Relaxed surfaces of Ta3Al2N (P4132)

Miller indices refer to the conventional cell with roughly a = 7.0 Å. A slab's termination, or an adsorbate's site, needn't be the most stable one. Unless it was free, the lattice is the bulk crystal's, which may come from another functional.

A (221) slab (32 Al, 16 N and 48 Ta atoms), relaxed in RPBE with the first 44 atoms held:
96
Lattice="10.0053 0 0 5.0027 15.008 0 0 0 24.5889" pbc="T T F"
Ta 5.402 0.816 10.501
N 6.253 13.34 10.526
Ta 14.157 12.675 10.714
Al 2.501 1.542 10.909
Ta 2.102 4.417 10.927
Al 3.209 7.142 10.987
Ta 11.256 9.438 10.952
Al 5.003 5.239 11.065
Ta 8.356 8.772 11.14
Ta 6.706 11.256 11.115
N 12.507 11.256 11.115
Ta 8.356 13.74 11.09
Al 8.212 0.362 11.243
Al 10.005 2.265 11.165
Ta 7.105 3.087 11.303
Al 7.504 5.962 11.321
Ta 11.256 13.074 11.278
Ta 4.151 9.837 11.517
Ta 10.405 6.688 11.73
N 6.253 9.172 11.705
Al 4.295 2.973 12.167
Ta 5.801 14.591 12.294
N 10.005 14.591 12.294
Al 9.297 11.201 12.422
N 11.256 5.003 12.884
Ta 5.402 7.486 12.859
Ta 9.154 4.337 13.072
Ta 6.253 1.1 13.311
Al 12.507 8.212 13.268
Ta 12.108 11.087 13.285
Al 13.215 13.813 13.346
Ta 3.353 5.402 13.449
Al 5.003 11.909 13.424
Ta 3.353 0.435 13.499
Ta 1.703 2.918 13.474
N 7.504 2.918 13.474
Al 10.005 8.936 13.523
Ta 6.253 4.737 13.637
Al 8.212 7.032 13.601
Ta 7.105 9.757 13.662
Al 7.504 12.632 13.68
Ta 9.154 1.499 13.875
N 1.251 0.834 14.063
Ta 10.405 13.358 14.088
Al 9.227 4.747 7.527
Ta 5.84 1.218 7.803
N 10.08 1.441 7.913
N 6.206 6.577 8.324
Ta 10.285 9.125 8.337
Al 3.198 0.527 8.476
Al 7.493 9.842 8.452
Ta 1.234 2.965 8.636
N 2.626 4.578 8.597
Ta 4.207 5.978 8.569
Al 10.022 13.584 8.611
Al 3.099 8.644 8.653
Ta 7.094 12.773 8.705
Ta 8.368 2.034 8.817
Ta 6.719 4.587 8.785
Ta 8.265 7.037 8.817
Al 4.968 10.673 8.766
Ta 11.237 6.295 8.919
Al 12.577 14.243 8.868
Ta 12.108 11.299 9.026
Ta 4.174 3.184 9.187
N 6.26 2.517 9.34
Ta 0.493 0.081 9.358
Al 9.302 11.321 9.732
Ta 5.775 7.982 9.919
N 10.029 7.877 9.956
Al 9.297 4.523 10.08
Al 4.301 9.656 14.495
N 5.038 6.309 14.633
Ta 10.783 6.209 14.673
Al 4.297 2.861 14.852
Ta 5.437 14.121 15.147
Ta 9.244 10.988 15.311
N 11.246 11.649 15.34
Ta 7.095 2.853 15.561
Ta 6.215 7.915 15.691
Ta 11.705 9.546 15.731
Ta 13.267 12.091 15.682
Al 12.635 14.954 15.703
Al 9.974 3.504 15.819
Ta 3.263 7.137 15.792
Ta 2.119 1.395 15.887
Al 8.098 5.522 15.921
Ta 6.25 11.217 15.923
Al 5.01 0.596 15.955
Ta 9.203 8.217 16.013
N 7.617 9.634 15.969
Al 2.483 4.334 16.135
Al 8.088 13.609 16.098
Ta 5.263 5.067 16.252
N 11.201 7.582 16.309
Al 4.192 9.663 17.04

A (221) slab (32 Al, 16 N and 48 Ta atoms), relaxed in RPBE with the first 50 atoms held:
96
Lattice="10.0053 0 0 5.0027 15.008 0 0 0 24.5889" pbc="T T F"
Al 9.227 4.747 6.277
Ta 5.84 1.218 6.553
N 10.08 1.441 6.663
N 6.206 6.577 7.074
Ta 10.285 9.125 7.087
Al 3.198 0.527 7.226
Al 7.493 9.842 7.202
N 2.626 4.578 7.347
Ta 4.207 5.978 7.319
Ta 1.234 2.965 7.386
Al 3.099 8.644 7.403
Al 10.022 13.584 7.361
Ta 6.719 4.587 7.535
Al 4.968 10.673 7.516
Ta 7.094 12.773 7.455
Ta 8.368 2.034 7.567
Ta 8.265 7.037 7.567
Al 12.577 14.243 7.618
Ta 11.237 6.295 7.669
Ta 12.108 11.299 7.776
Ta 4.174 3.184 7.937
Ta 0.493 0.081 8.108
N 6.26 2.517 8.09
Al 9.302 11.321 8.482
N 10.029 7.877 8.706
Ta 5.775 7.982 8.669
Al 9.297 4.523 8.83
Ta 5.402 0.816 9.251
N 6.253 13.34 9.276
Ta 14.157 12.675 9.464
Al 2.501 1.542 9.659
Ta 2.102 4.417 9.677
Al 3.209 7.142 9.737
Ta 11.256 9.438 9.702
Al 5.003 5.239 9.815
Ta 8.356 13.74 9.84
Al 10.005 2.265 9.915
Ta 8.356 8.772 9.89
Ta 6.706 11.256 9.865
N 12.507 11.256 9.865
Al 8.212 0.362 9.993
Ta 11.256 13.074 10.028
Ta 7.105 3.087 10.053
Al 7.504 5.962 10.071
Ta 4.151 9.837 10.267
Ta 10.405 6.688 10.48
N 6.253 9.172 10.455
Al 4.295 2.973 10.917
Ta 5.801 14.591 11.044
N 10.005 14.591 11.044
Al 9.293 11.224 11.159
N 11.255 4.997 11.64
Ta 5.402 7.5 11.633
Ta 9.158 4.334 11.813
Al 12.5 8.204 12.005
Ta 12.076 11.091 12.007
Ta 6.248 1.107 12.077
Al 13.197 13.852 12.143
Ta 1.699 2.917 12.228
N 7.498 2.935 12.218
Ta 3.336 5.406 12.217
Al 9.971 8.937 12.235
Al 5.003 11.94 12.187
Ta 3.361 0.438 12.262
Ta 6.246 4.74 12.339
Al 8.207 6.979 12.426
Ta 7.127 9.733 12.421
Al 7.526 12.657 12.476
Ta 9.165 1.524 12.662
N 1.245 0.838 12.792
Ta 10.483 13.37 12.914
Al 4.295 9.67 13.235
Ta 10.779 6.204 13.429
N 5.053 6.307 13.385
Al 4.293 2.871 13.595
Ta 5.45 14.13 13.901
Ta 9.243 10.985 14.059
N 11.245 11.641 14.092
Ta 7.089 2.871 14.305
Ta 13.252 12.112 14.423
Ta 3.264 7.15 14.533
Ta 6.209 7.927 14.459
Ta 11.701 9.549 14.465
Al 12.638 14.968 14.486
Ta 2.107 1.405 14.634
Al 9.974 3.516 14.578
Al 5.012 0.626 14.725
Al 8.085 5.517 14.724
N 7.618 9.64 14.732
Ta 6.26 11.223 14.67
Ta 9.2 8.22 14.76
Al 2.483 4.337 14.894
Al 8.099 13.625 14.877
Ta 5.259 5.073 14.993
N 11.199 7.587 15.046
Al 4.181 9.687 15.781

A (221) slab (32 Al, 16 N and 48 Ta atoms), relaxed in RPBE with the first 48 atoms held:
96
Lattice="10.0053 0 0 5.0027 15.008 0 0 0 24.5889" pbc="T T F"
Al 4.192 9.663 6.299
N 11.201 7.582 7.03
Ta 5.263 5.067 7.087
Al 2.483 4.334 7.204
Al 8.088 13.609 7.241
Ta 9.203 8.217 7.326
Al 5.01 0.596 7.384
Al 8.098 5.522 7.418
N 7.617 9.634 7.37
Ta 6.25 11.217 7.416
Ta 2.119 1.395 7.452
Al 9.974 3.504 7.52
Ta 3.263 7.137 7.547
Ta 6.215 7.915 7.648
Ta 11.705 9.546 7.608
Al 12.635 14.954 7.636
Ta 13.267 12.091 7.656
Ta 7.095 2.853 7.778
Ta 9.244 10.988 8.028
N 11.246 11.649 7.999
Ta 5.437 14.121 8.192
Al 4.297 2.861 8.487
Ta 10.783 6.209 8.666
N 5.038 6.309 8.706
Al 4.301 9.656 8.844
N 1.251 0.834 9.276
Ta 10.405 13.358 9.251
Ta 9.154 1.499 9.464
Ta 6.253 4.737 9.702
Al 8.212 7.032 9.737
Ta 7.105 9.757 9.677
Al 7.504 12.632 9.659
Ta 3.353 0.435 9.84
Al 10.005 8.936 9.815
Ta 1.703 2.918 9.865
N 7.504 2.918 9.865
Ta 3.353 5.402 9.89
Al 5.003 11.909 9.915
Ta 6.253 1.1 10.028
Al 13.215 13.813 9.993
Al 12.507 8.212 10.071
Ta 12.108 11.087 10.053
Ta 9.154 4.337 10.267
N 11.256 5.003 10.455
Ta 5.402 7.486 10.48
Al 9.297 11.201 10.917
Ta 5.801 14.591 11.044
N 10.005 14.591 11.044
Al 4.289 2.956 11.151
Ta 10.403 6.673 11.631
N 6.248 9.177 11.64
Ta 4.156 9.845 11.831
Ta 7.067 3.078 12.039
Al 7.496 5.964 12.008
Al 8.22 0.32 12.143
Ta 11.249 13.07 12.059
Al 10.017 2.259 12.153
Al 4.969 5.228 12.249
Ta 8.333 8.766 12.227
Ta 6.704 11.245 12.244
N 12.508 11.256 12.23
Ta 8.357 13.735 12.253
Ta 2.129 4.47 12.424
Al 3.21 7.196 12.423
Ta 11.255 9.43 12.352
Al 2.514 1.539 12.49
Ta 14.177 12.66 12.673
Ta 5.426 0.784 12.833
N 6.256 13.322 12.792
Al 9.291 4.512 13.255
N 10.042 7.876 13.388
Ta 5.771 7.989 13.431
Al 9.3 11.312 13.603
Ta 0.505 0.074 13.977
N 6.257 2.5 14.007
Ta 4.182 3.178 14.15
Ta 12.103 11.283 14.312
Ta 11.231 6.289 14.444
Ta 8.369 2.023 14.519
Ta 8.268 7.021 14.517
Al 12.583 14.22 14.505
Ta 6.717 4.576 14.556
Al 4.968 10.664 14.594
Ta 7.087 12.767 14.638
Ta 1.236 2.968 14.696
Al 3.089 8.647 14.74
Al 10.027 13.569 14.726
N 2.629 4.571 14.759
Ta 4.201 5.97 14.767
Al 3.207 0.513 14.888
Al 7.494 9.84 14.903
N 6.205 6.566 14.997
Ta 10.28 9.119 14.998
N 10.085 1.441 15.417
Ta 5.845 1.202 15.54
Al 9.217 4.731 15.811

A (221) slab with O added as an adsorbate (32 Al, 16 N, 1 O and 48 Ta atoms), relaxed in RPBE with the first 50 atoms held:
97
Lattice="10.0053 0 0 5.0027 15.008 0 0 0 24.5889" pbc="T T F"
Al 9.227 4.747 6.277
Ta 5.84 1.218 6.553
N 10.08 1.441 6.663
N 6.206 6.577 7.074
Ta 10.285 9.125 7.087
Al 3.198 0.527 7.226
Al 7.493 9.842 7.202
N 2.626 4.578 7.347
Ta 4.207 5.978 7.319
Ta 1.234 2.965 7.386
Al 3.099 8.644 7.403
Al 10.022 13.584 7.361
Ta 6.719 4.587 7.535
Al 4.968 10.673 7.516
Ta 7.094 12.773 7.455
Ta 8.368 2.034 7.567
Ta 8.265 7.037 7.567
Al 12.577 14.243 7.618
Ta 11.237 6.295 7.669
Ta 12.108 11.299 7.776
Ta 4.174 3.184 7.937
Ta 0.493 0.081 8.108
N 6.26 2.517 8.09
Al 9.302 11.321 8.482
N 10.029 7.877 8.706
Ta 5.775 7.982 8.669
Al 9.297 4.523 8.83
Ta 5.402 0.816 9.251
N 6.253 13.34 9.276
Ta 14.157 12.675 9.464
Al 2.501 1.542 9.659
Ta 2.102 4.417 9.677
Al 3.209 7.142 9.737
Ta 11.256 9.438 9.702
Al 5.003 5.239 9.815
Ta 8.356 13.74 9.84
Al 10.005 2.265 9.915
Ta 8.356 8.772 9.89
Ta 6.706 11.256 9.865
N 12.507 11.256 9.865
Al 8.212 0.362 9.993
Ta 11.256 13.074 10.028
Ta 7.105 3.087 10.053
Al 7.504 5.962 10.071
Ta 4.151 9.837 10.267
Ta 10.405 6.688 10.48
N 6.253 9.172 10.455
Al 4.295 2.973 10.917
Ta 5.801 14.591 11.044
N 10.005 14.591 11.044
Al 9.293 11.23 11.161
N 11.254 4.996 11.637
Ta 5.406 7.5 11.625
Ta 9.156 4.329 11.814
Al 12.5 8.204 12.004
Ta 12.069 11.086 12.013
Ta 6.248 1.106 12.064
Al 13.211 13.845 12.139
Ta 1.695 2.915 12.226
N 7.495 2.933 12.216
Ta 3.333 5.4 12.211
Al 9.973 8.951 12.238
Al 5.005 11.925 12.156
Ta 3.36 0.439 12.253
Ta 6.245 4.745 12.334
Al 8.214 6.985 12.425
Ta 7.134 9.733 12.42
Al 7.511 12.654 12.479
Ta 9.164 1.517 12.662
N 1.24 0.843 12.796
Ta 10.486 13.375 12.913
Al 4.295 9.676 13.238
Ta 10.769 6.183 13.431
N 5.046 6.305 13.374
Al 4.286 2.882 13.577
Ta 5.471 14.11 13.95
Ta 9.24 11.001 14.072
N 11.248 11.645 14.108
Ta 7.092 2.882 14.3
Ta 6.22 7.914 14.443
Ta 13.292 12.115 14.431
Al 12.542 15.005 14.422
Ta 3.264 7.143 14.51
Ta 11.715 9.572 14.49
Ta 2.125 1.384 14.634
Al 9.969 3.51 14.577
Al 5.006 0.68 14.736
Al 8.082 5.527 14.73
N 7.615 9.653 14.741
Ta 6.219 11.233 14.671
Ta 9.195 8.239 14.754
Al 8.222 13.676 14.829
Al 2.479 4.325 14.892
Ta 5.254 5.067 14.987
N 11.195 7.591 14.997
O 4.999 12.756 15.444
Al 4.185 9.486 15.795

A (221) slab with O added as an adsorbate (32 Al, 16 N, 1 O and 48 Ta atoms), relaxed in RPBE with the first 48 atoms held:
97
Lattice="10.0053 0 0 5.0027 15.008 0 0 0 24.5889" pbc="T T F"
Al 4.192 9.663 6.299
N 11.201 7.582 7.03
Ta 5.263 5.067 7.087
Al 2.483 4.334 7.204
Al 8.088 13.609 7.241
Ta 9.203 8.217 7.326
Al 5.01 0.596 7.384
Al 8.098 5.522 7.418
N 7.617 9.634 7.37
Ta 6.25 11.217 7.416
Ta 2.119 1.395 7.452
Al 9.974 3.504 7.52
Ta 3.263 7.137 7.547
Ta 6.215 7.915 7.648
Ta 11.705 9.546 7.608
Al 12.635 14.954 7.636
Ta 13.267 12.091 7.656
Ta 7.095 2.853 7.778
Ta 9.244 10.988 8.028
N 11.246 11.649 7.999
Ta 5.437 14.121 8.192
Al 4.297 2.861 8.487
Ta 10.783 6.209 8.666
N 5.038 6.309 8.706
Al 4.301 9.656 8.844
N 1.251 0.834 9.276
Ta 10.405 13.358 9.251
Ta 9.154 1.499 9.464
Ta 6.253 4.737 9.702
Al 8.212 7.032 9.737
Ta 7.105 9.757 9.677
Al 7.504 12.632 9.659
Ta 3.353 0.435 9.84
Al 10.005 8.936 9.815
Ta 1.703 2.918 9.865
N 7.504 2.918 9.865
Ta 3.353 5.402 9.89
Al 5.003 11.909 9.915
Ta 6.253 1.1 10.028
Al 13.215 13.813 9.993
Al 12.507 8.212 10.071
Ta 12.108 11.087 10.053
Ta 9.154 4.337 10.267
N 11.256 5.003 10.455
Ta 5.402 7.486 10.48
Al 9.297 11.201 10.917
Ta 5.801 14.591 11.044
N 10.005 14.591 11.044
Al 4.287 2.955 11.149
Ta 10.4 6.675 11.639
N 6.248 9.181 11.64
Ta 4.164 9.849 11.802
Ta 7.069 3.075 12.038
Al 7.498 5.96 12.005
Al 8.217 0.322 12.141
Ta 11.253 13.056 12.068
Al 10.013 2.262 12.151
Al 4.975 5.219 12.248
Ta 8.327 8.75 12.22
Ta 6.696 11.25 12.235
Ta 8.353 13.743 12.238
N 12.529 11.257 12.268
Ta 2.127 4.473 12.423
Al 3.21 7.17 12.382
Ta 11.264 9.455 12.43
Al 2.507 1.544 12.484
Ta 14.177 12.674 12.683
Ta 5.419 0.785 12.829
N 6.257 13.329 12.797
Al 9.29 4.516 13.256
N 10.017 7.875 13.397
Ta 5.774 7.981 13.423
Al 9.248 11.319 13.562
Ta 0.496 0.083 13.977
N 6.249 2.497 13.998
Ta 4.173 3.177 14.149
Ta 12.102 11.311 14.433
Ta 8.363 2.029 14.518
Ta 11.227 6.312 14.454
Ta 8.262 7.003 14.522
Al 12.569 14.231 14.502
Ta 6.712 4.565 14.562
Al 3.194 8.602 14.586
Al 4.982 10.68 14.593
Ta 7.105 12.776 14.631
Ta 1.23 2.972 14.696
Al 9.986 13.604 14.704
N 2.622 4.579 14.759
Ta 4.196 5.966 14.757
Al 3.19 0.534 14.889
Al 7.495 9.841 14.901
N 6.205 6.561 14.989
Ta 10.276 9.143 15.065
N 10.081 1.446 15.419
Ta 5.841 1.203 15.538
Al 9.212 4.723 15.812
O 11.319 10.482 16.048

A (111) slab (24 Al, 12 N and 36 Ta atoms), relaxed in RPBE with the first 36 atoms held:
72
Lattice="10.0053 0 0 5.0027 8.6649 0 0 0 26.711" pbc="T T F"
Al 0 0 6.217
Ta 7.153 0.758 6.739
Ta 2.083 2.092 6.739
Ta 5.773 5.815 6.739
Al 5.003 2.888 6.806
N 10.005 5.777 6.898
Al 4.285 0.395 7.251
Al 7.521 3.514 7.251
Al 3.202 4.756 7.251
Ta 10.491 4.127 7.971
Ta 8.334 6.181 7.971
Ta 11.191 7.022 7.971
N 7.535 0.024 8.634
Ta 9.172 1.493 8.581
N 1.255 2.127 8.634
N 6.217 6.514 8.634
Ta 14.131 7.197 8.581
Ta 6.712 8.64 8.581
Ta 6.245 1.702 9.266
Ta 3.354 2.406 9.266
Ta 5.409 4.557 9.266
Al 8.212 3.924 9.842
Al 12.507 5.15 9.842
Al 9.297 8.256 9.842
Al 10.005 5.777 10.285
N 5.003 2.888 10.641
Ta 10.804 2.888 10.641
Ta 7.105 6.529 10.641
Ta 12.108 7.912 10.641
Al 0 0 10.998
Al 2.501 0.626 11.441
Al 8.212 1.853 11.441
Al 4.295 6.185 11.441
Ta 5.402 1.214 12.032
Ta 3.353 3.38 12.032
Ta 6.253 4.071 12.032
N 11.245 3.599 12.682
Ta 9.153 4.304 12.676
N 7.5 5.791 12.682
Ta 11.707 5.775 12.676
Ta 9.156 7.251 12.676
N 11.271 7.939 12.682
Ta 10.389 1.663 13.382
Ta 6.25 7.501 13.382
Ta 13.376 8.166 13.382
Al 3.197 1.035 13.941
Al 7.51 2.251 13.941
Al 4.3 5.378 13.941
Al 5.003 2.888 14.332
Ta 5.813 0.034 14.703
Ta 2.126 3.614 14.703
Ta 7.069 5.017 14.703
N 0 0 14.848
Al 10.005 5.777 15.109
Al 9.29 3.315 15.523
Al 12.495 6.388 15.523
Al 8.231 7.627 15.523
Ta 8.288 0.396 16.243
Ta 1.202 1.289 16.243
Ta 5.518 6.979 16.243
Ta 4.079 1.496 16.624
Ta 6.67 2.785 16.624
Ta 4.259 4.384 16.624
N 6.148 0.766 16.861
N 2.592 2.957 16.861
N 6.268 4.942 16.861
Ta 11.271 4.447 17.295
Ta 8.221 5.345 17.295
Ta 10.524 7.538 17.295
Al 9.173 2.666 17.985
Al 13.115 6.611 17.985
Al 7.728 8.053 17.985

A (111) slab (24 Al, 12 N and 36 Ta atoms), relaxed in RPBE with the first 36 atoms held:
72
Lattice="10.0053 0 0 5.0027 8.6649 0 0 0 26.711" pbc="T T F"
Al 9.177 2.661 6.236
Al 13.118 6.617 6.236
Al 7.722 8.052 6.236
Ta 11.273 4.448 6.919
Ta 8.221 5.343 6.919
Ta 10.522 7.538 6.919
N 6.149 0.765 7.349
N 2.591 2.957 7.349
N 6.269 4.943 7.349
Ta 4.074 1.495 7.586
Ta 6.674 2.781 7.586
Ta 4.26 4.389 7.586
Ta 8.298 0.399 7.996
Ta 1.199 1.279 7.996
Ta 5.511 6.986 7.996
Al 9.29 3.309 8.698
Al 12.499 6.391 8.698
Al 8.226 7.629 8.698
Al 10.005 5.777 9.1
N 0 0 9.413
Ta 5.812 0.037 9.506
Ta 2.128 3.613 9.506
Ta 7.067 5.015 9.506
Al 5.003 2.888 9.842
Al 3.209 1.035 10.285
Al 7.504 2.262 10.285
Al 4.295 5.368 10.285
Ta 10.405 1.675 10.876
Ta 6.253 7.482 10.876
Ta 13.358 8.173 10.876
N 11.256 3.61 11.527
Ta 9.154 4.302 11.527
N 7.504 5.777 11.527
Ta 11.708 5.777 11.527
Ta 9.154 7.251 11.527
N 11.256 7.943 11.527
Ta 5.396 1.214 12.192
Ta 3.356 3.384 12.192
Ta 6.256 4.066 12.192
Al 2.509 0.624 12.772
Al 8.21 1.861 12.772
Al 4.289 6.179 12.772
Al 0 0 13.223
N 5.003 2.888 13.575
Ta 10.816 2.88 13.571
Ta 7.092 6.523 13.571
Ta 12.108 7.927 13.571
Al 10.005 5.777 13.913
Al 8.209 3.911 14.423
Al 12.519 5.154 14.423
Al 9.288 8.264 14.423
Ta 6.248 1.706 14.954
Ta 3.356 2.401 14.954
Ta 5.404 4.558 14.954
N 7.536 0.027 15.586
Ta 9.175 1.492 15.641
N 1.258 2.125 15.586
N 6.214 6.512 15.586
Ta 14.131 7.2 15.641
Ta 6.71 8.638 15.641
Ta 10.494 4.127 16.248
Ta 8.332 6.179 16.248
Ta 11.19 7.025 16.248
Al 4.282 0.393 16.995
Al 7.524 3.512 16.995
Al 3.202 4.76 16.995
N 10.005 5.777 17.319
Al 5.003 2.888 17.41
Ta 7.152 0.756 17.483
Ta 2.082 2.093 17.483
Ta 5.774 5.816 17.483
Al 0 0 18.008

A (111) slab with O added as an adsorbate (24 Al, 12 N, 1 O and 36 Ta atoms), relaxed in RPBE with the first 36 atoms held:
73
Lattice="10.0053 0 0 5.0027 8.6649 0 0 0 26.711" pbc="T T F"
Al 0 0 6.217
Ta 7.153 0.758 6.739
Ta 2.083 2.092 6.739
Ta 5.773 5.815 6.739
Al 5.003 2.888 6.806
N 10.005 5.777 6.898
Al 4.285 0.395 7.251
Al 7.521 3.514 7.251
Al 3.202 4.756 7.251
Ta 10.491 4.127 7.971
Ta 8.334 6.181 7.971
Ta 11.191 7.022 7.971
N 7.535 0.024 8.634
Ta 9.172 1.493 8.581
N 1.255 2.127 8.634
N 6.217 6.514 8.634
Ta 14.131 7.197 8.581
Ta 6.712 8.64 8.581
Ta 6.245 1.702 9.266
Ta 3.354 2.406 9.266
Ta 5.409 4.557 9.266
Al 8.212 3.924 9.842
Al 12.507 5.15 9.842
Al 9.297 8.256 9.842
Al 10.005 5.777 10.285
N 5.003 2.888 10.641
Ta 10.804 2.888 10.641
Ta 7.105 6.529 10.641
Ta 12.108 7.912 10.641
Al 0 0 10.998
Al 2.501 0.626 11.441
Al 8.212 1.853 11.441
Al 4.295 6.185 11.441
Ta 5.402 1.214 12.032
Ta 3.353 3.38 12.032
Ta 6.253 4.071 12.032
N 11.246 3.6 12.681
Ta 9.149 4.3 12.672
N 7.499 5.79 12.681
Ta 11.713 5.773 12.672
Ta 9.154 7.257 12.672
N 11.27 7.94 12.681
Ta 10.385 1.665 13.378
Ta 6.254 7.504 13.378
Ta 13.376 8.162 13.378
Al 3.195 1.039 13.943
Al 7.508 2.248 13.943
Al 4.305 5.378 13.943
Al 5.003 2.888 14.349
Ta 5.802 0.031 14.703
Ta 2.128 3.624 14.703
Ta 7.077 5.009 14.703
N 0 0 14.842
Al 10.005 5.777 15.059
Al 9.284 3.323 15.527
Al 12.491 6.378 15.527
Al 8.242 7.628 15.527
Ta 8.266 0.393 16.222
Ta 1.21 1.31 16.222
Ta 5.532 6.962 16.222
Ta 4.092 1.49 16.648
Ta 6.669 2.799 16.648
Ta 4.247 4.376 16.648
N 6.139 0.763 16.861
N 2.594 2.967 16.861
N 6.275 4.935 16.861
Ta 11.219 4.493 17.285
Ta 8.287 5.367 17.285
Ta 10.51 7.469 17.285
Al 9.172 2.463 17.944
Al 13.291 6.712 17.944
Al 7.553 8.155 17.944
O 10.005 5.777 18.42

A (111) slab with O added as an adsorbate (24 Al, 12 N, 1 O and 36 Ta atoms), relaxed in RPBE with the first 36 atoms held:
73
Lattice="10.0053 0 0 5.0027 8.6649 0 0 0 26.711" pbc="T T F"
Al 9.177 2.661 6.236
Al 13.118 6.617 6.236
Al 7.722 8.052 6.236
Ta 11.273 4.448 6.919
Ta 8.221 5.343 6.919
Ta 10.522 7.538 6.919
N 6.149 0.765 7.349
N 2.591 2.957 7.349
N 6.269 4.943 7.349
Ta 4.074 1.495 7.586
Ta 6.674 2.781 7.586
Ta 4.26 4.389 7.586
Ta 8.298 0.399 7.996
Ta 1.199 1.279 7.996
Ta 5.511 6.986 7.996
Al 9.29 3.309 8.698
Al 12.499 6.391 8.698
Al 8.226 7.629 8.698
Al 10.005 5.777 9.1
N 0 0 9.413
Ta 5.812 0.037 9.506
Ta 2.128 3.613 9.506
Ta 7.067 5.015 9.506
Al 5.003 2.888 9.842
Al 3.209 1.035 10.285
Al 7.504 2.262 10.285
Al 4.295 5.368 10.285
Ta 10.405 1.675 10.876
Ta 6.253 7.482 10.876
Ta 13.358 8.173 10.876
N 11.256 3.61 11.527
Ta 9.154 4.302 11.527
N 7.504 5.777 11.527
Ta 11.708 5.777 11.527
Ta 9.154 7.251 11.527
N 11.256 7.943 11.527
Ta 5.399 1.219 12.191
Ta 3.35 3.381 12.195
Ta 6.254 4.074 12.194
Al 2.509 0.622 12.777
Al 8.211 1.862 12.775
Al 4.284 6.183 12.767
Al 10.006 0.006 13.22
N 5.003 2.882 13.569
Ta 10.817 2.873 13.581
Ta 7.093 6.529 13.569
Ta 12.096 7.93 13.575
Al 10.008 5.774 13.912
Al 8.207 3.914 14.431
Al 12.522 5.155 14.424
Al 9.289 8.268 14.426
Ta 5.388 4.557 14.925
Ta 6.247 1.71 14.957
Ta 3.349 2.403 14.968
N 7.529 0.026 15.593
Ta 9.156 1.485 15.644
N 1.238 2.116 15.612
N 6.225 6.483 15.575
Ta 14.146 7.202 15.624
Ta 6.705 8.634 15.628
Ta 8.334 6.188 16.245
Ta 10.504 4.13 16.26
Ta 11.208 7.024 16.254
Al 4.266 0.386 17.003
Al 7.5 3.527 16.994
Al 3.232 4.789 16.984
N 10.002 5.779 17.314
Al 5.001 2.914 17.414
Ta 7.128 0.778 17.487
Ta 2.133 2.163 17.484
Ta 5.81 5.976 17.608
Al 9.985 0.025 18.101
O 5.492 7.183 19.03

A (110) slab (16 Al, 8 N and 24 Ta atoms), relaxed in RPBE:
48
Lattice="7.0748 0 0 0 10.0053 0 0 0 24.107" pbc="T T F"
Al 4.006 2.453 7.572
Al 4.838 5.051 7.572
Ta 5.508 7.82 7.671
Ta 3.336 9.689 7.671
Al 5.936 0.614 8.065
Al 2.908 6.89 8.065
N 0.884 3.752 8.5
Ta 1.459 1.703 8.81
Ta 0.31 5.801 8.81
Ta 0.884 8.755 9.074
Ta 6.151 3.277 9.492
Ta 2.692 4.227 9.492
N 6.178 7.524 9.597
N 2.666 9.985 9.597
Ta 4.422 8.755 10.099
Ta 3.834 1.673 10.412
Ta 5.01 5.831 10.412
Al 6.548 0.717 10.724
Al 2.296 6.787 10.724
N 4.422 3.752 10.79
Al 1.279 2.481 11.509
Al 0.489 5.023 11.509
Ta 6.759 7.914 11.66
Ta 2.085 9.596 11.66
Ta 5.622 2.911 12.447
Ta 3.221 4.593 12.447
Al 4.817 0.02 12.598
Al 4.027 7.484 12.598
N 0.884 8.755 13.317
Al 3.01 1.784 13.383
Al 5.833 5.72 13.383
Ta 0.297 0.828 13.695
Ta 1.472 6.676 13.695
Ta 0.884 3.752 14.008
N 6.203 2.521 14.51
N 2.641 4.983 14.51
Ta 6.23 8.28 14.615
Ta 2.614 9.229 14.615
Ta 4.422 3.752 15.033
Ta 4.996 0.798 15.297
Ta 3.848 6.706 15.297
N 4.422 8.755 15.607
Al 2.398 1.887 16.042
Al 6.445 5.617 16.042
Ta 6.873 2.817 16.436
Ta 1.97 4.687 16.436
Al 0.468 0.048 16.535
Al 1.3 7.456 16.535

A (110) slab with O added as an adsorbate (16 Al, 8 N, 1 O and 24 Ta atoms), relaxed in RPBE with the first 24 atoms held:
49
Lattice="7.0748 0 0 0 10.0053 0 0 0 24.107" pbc="T T F"
Al 4.006 2.453 6.322
Al 4.838 5.051 6.322
Ta 5.508 7.82 6.421
Ta 3.336 9.689 6.421
Al 5.936 0.614 6.815
Al 2.908 6.89 6.815
N 0.884 3.752 7.25
Ta 1.459 1.703 7.56
Ta 0.31 5.801 7.56
Ta 0.884 8.755 7.824
Ta 6.151 3.277 8.242
Ta 2.692 4.227 8.242
N 6.178 7.524 8.347
N 2.666 9.985 8.347
Ta 4.422 8.755 8.849
Ta 3.834 1.673 9.162
Ta 5.01 5.831 9.162
Al 6.548 0.717 9.474
N 4.422 3.752 9.54
Al 2.296 6.787 9.474
Al 1.279 2.481 10.259
Al 0.489 5.023 10.259
Ta 6.759 7.914 10.41
Ta 2.085 9.596 10.41
Ta 5.623 2.913 11.216
Ta 3.221 4.592 11.216
Al 4.821 0.022 11.348
Al 4.022 7.482 11.348
Al 3.025 1.797 12.087
Al 5.818 5.707 12.087
N 0.884 8.755 12.067
Ta 0.283 0.823 12.426
Ta 1.485 6.682 12.425
Ta 0.885 3.753 12.84
N 6.198 2.512 13.289
N 2.646 4.994 13.288
Ta 6.211 8.284 13.333
Ta 2.633 9.225 13.333
Ta 4.42 3.751 13.843
Ta 4.977 0.798 14.058
Ta 3.865 6.706 14.059
N 4.422 8.755 14.38
Al 2.367 1.781 14.616
Al 6.475 5.721 14.617
Al 0.452 0.023 15.281
Ta 6.886 2.779 15.284
Ta 1.957 4.729 15.285
Al 1.314 7.483 15.279
O 0.889 3.753 16.619
